Relaxed surfaces of Mn5B3 (I4/mcm)

Miller indices refer to the conventional cell with roughly a = 5.4 Å, c = 9.9 Å. A slab's termination, or an adsorbate's site, needn't be the most stable one. Unless it was free, the lattice is the bulk crystal's, which may come from another functional.

A (001) slab with O added as an adsorbate (24 B, 40 Mn and 1 O atoms, net moment 68.3 μB), relaxed in RPBE with the first 42 atoms held:
65
Lattice="7.619 0 0 0 7.619 0 0 0 24.3791" pbc="T T F"
B 0 0 6.321
B 3.809 0 6.321
Mn 1.905 3.268 6.838
Mn 5.714 4.351 6.838
Mn 1.905 0.532 6.942
Mn 5.714 7.087 6.942
Mn 4.389 1.863 6.952
Mn 7.04 1.863 6.952
Mn 0.579 5.756 6.952
Mn 3.23 5.756 6.952
B 5.714 0.994 8.432
B 1.001 1.919 8.39
B 2.808 1.919 8.39
B 5.714 2.81 8.401
Mn 0 3.809 8.424
Mn 3.809 3.809 8.424
B 1.905 4.809 8.401
B 4.811 5.7 8.39
B 6.618 5.7 8.39
B 1.905 6.624 8.432
Mn 0 0 8.512
Mn 3.809 0 8.512
Mn 1.905 0.625 9.896
Mn 4.422 1.913 9.894
Mn 7.007 1.913 9.894
Mn 1.905 3.209 9.876
Mn 5.714 4.41 9.876
Mn 0.612 5.705 9.894
Mn 3.197 5.705 9.894
Mn 5.714 6.994 9.896
B 0 0 10.941
B 3.809 0 10.941
B 0 3.809 10.938
B 3.809 3.809 10.938
Mn 5.714 0.6 12.003
Mn 0.612 1.896 11.985
Mn 3.197 1.896 11.985
Mn 5.714 3.185 11.983
Mn 1.905 4.434 11.983
Mn 4.422 5.723 11.985
Mn 7.007 5.723 11.985
Mn 1.905 7.019 12.003
Mn -0.001 0.003 13.439
Mn 3.81 0.003 13.439
Mn 3.813 3.821 13.369
Mn 7.616 3.821 13.369
B 5.714 6.616 13.41
B 1.905 1.007 13.478
B 4.815 1.895 13.49
B 6.613 1.895 13.49
B 1.905 2.824 13.453
B 5.714 4.807 13.469
B 0.989 5.731 13.499
B 2.821 5.731 13.499
Mn 0.573 1.943 14.93
Mn 3.236 1.943 14.93
Mn 5.714 3.253 14.946
Mn 1.905 4.367 14.924
Mn 5.714 0.497 14.983
Mn 1.905 7.073 15.01
Mn 4.421 5.699 15.052
Mn 7.007 5.699 15.052
B 0.011 3.813 15.537
B 3.798 3.813 15.537
O 5.714 6.638 16.147

A (001) slab with CO added as an adsorbate (24 B, 1 C, 40 Mn and 1 O atoms, net moment 67.4 μB), relaxed in RPBE with the first 42 atoms held:
66
Lattice="7.619 0 0 0 7.619 0 0 0 24.3791" pbc="T T F"
B 0 0 6.321
B 3.809 0 6.321
Mn 1.905 3.268 6.838
Mn 5.714 4.351 6.838
Mn 1.905 0.532 6.942
Mn 5.714 7.087 6.942
Mn 4.389 1.863 6.952
Mn 7.04 1.863 6.952
Mn 0.579 5.756 6.952
Mn 3.23 5.756 6.952
B 5.714 0.994 8.432
B 1.001 1.919 8.39
B 2.808 1.919 8.39
B 5.714 2.81 8.401
Mn 0 3.809 8.424
Mn 3.809 3.809 8.424
B 1.905 4.809 8.401
B 4.811 5.7 8.39
B 6.618 5.7 8.39
B 1.905 6.624 8.432
Mn 0 0 8.512
Mn 3.809 0 8.512
Mn 1.905 0.625 9.896
Mn 4.422 1.913 9.894
Mn 7.007 1.913 9.894
Mn 1.905 3.209 9.876
Mn 5.714 4.41 9.876
Mn 0.612 5.705 9.894
Mn 3.197 5.705 9.894
Mn 5.714 6.994 9.896
B 0 0 10.941
B 3.809 0 10.941
B 0 3.809 10.938
B 3.809 3.809 10.938
Mn 5.714 0.6 12.003
Mn 0.612 1.896 11.985
Mn 3.197 1.896 11.985
Mn 5.714 3.185 11.983
Mn 1.905 4.434 11.983
Mn 4.422 5.723 11.985
Mn 7.007 5.723 11.985
Mn 1.905 7.019 12.003
Mn 0.007 0.005 13.427
Mn 0.001 3.801 13.368
Mn 3.806 3.813 13.37
Mn 3.801 7.615 13.439
B 1.909 1.008 13.489
B 4.814 1.893 13.479
B 6.615 1.911 13.469
B 1.892 2.81 13.483
B 5.717 4.807 13.463
B 0.995 5.706 13.476
B 2.801 5.728 13.496
B 5.697 6.612 13.47
Mn 5.757 0.559 14.941
Mn 3.273 1.942 14.935
Mn 5.705 3.278 14.947
Mn 7.056 5.725 14.934
Mn 0.502 1.943 15.047
Mn 1.903 4.353 14.953
Mn 4.378 5.681 14.965
Mn 1.892 7.04 14.996
B 7.602 3.858 15.547
B 3.805 3.812 15.561
C 7.496 7.514 15.661
O 0.806 0.441 16.454

A (001) slab (24 B and 40 Mn atoms, net moment 69.3 μB), relaxed in RPBE with the first 42 atoms held:
64
Lattice="7.619 0 0 0 7.619 0 0 0 24.3791" pbc="T T F"
B 0 0 6.321
B 3.809 0 6.321
Mn 1.905 3.268 6.838
Mn 5.714 4.351 6.838
Mn 1.905 0.532 6.942
Mn 5.714 7.087 6.942
Mn 4.389 1.863 6.952
Mn 7.04 1.863 6.952
Mn 0.579 5.756 6.952
Mn 3.23 5.756 6.952
B 5.714 0.994 8.432
B 1.001 1.919 8.39
B 2.808 1.919 8.39
B 5.714 2.81 8.401
Mn 0 3.809 8.424
Mn 3.809 3.809 8.424
B 1.905 4.809 8.401
B 4.811 5.7 8.39
B 6.618 5.7 8.39
B 1.905 6.624 8.432
Mn 0 0 8.512
Mn 3.809 0 8.512
Mn 1.905 0.625 9.896
Mn 4.422 1.913 9.894
Mn 7.007 1.913 9.894
Mn 1.905 3.209 9.876
Mn 5.714 4.41 9.876
Mn 0.612 5.705 9.894
Mn 3.197 5.705 9.894
Mn 5.714 6.994 9.896
B 0 0 10.941
B 3.809 0 10.941
B 0 3.809 10.938
B 3.809 3.809 10.938
Mn 5.714 0.6 12.003
Mn 0.612 1.896 11.985
Mn 3.197 1.896 11.985
Mn 5.714 3.185 11.983
Mn 1.905 4.434 11.983
Mn 4.422 5.723 11.985
Mn 7.007 5.723 11.985
Mn 1.905 7.019 12.003
B 1.905 2.816 13.448
Mn 0 3.81 13.367
Mn 3.809 3.81 13.367
B 5.714 4.803 13.447
Mn 0 0 13.454
Mn 3.81 0 13.454
B 1.905 1.001 13.478
B 4.81 1.891 13.488
B 6.617 1.891 13.489
B 1.001 5.728 13.488
B 2.808 5.728 13.489
B 5.714 6.619 13.477
Mn 0.578 1.946 14.928
Mn 3.231 1.945 14.926
Mn 5.714 3.277 14.936
Mn 1.905 4.342 14.936
Mn 4.388 5.674 14.927
Mn 7.039 5.674 14.927
Mn 5.713 0.542 15.041
Mn 1.905 7.077 15.042
B 3.809 3.809 15.557
B 7.618 3.811 15.556
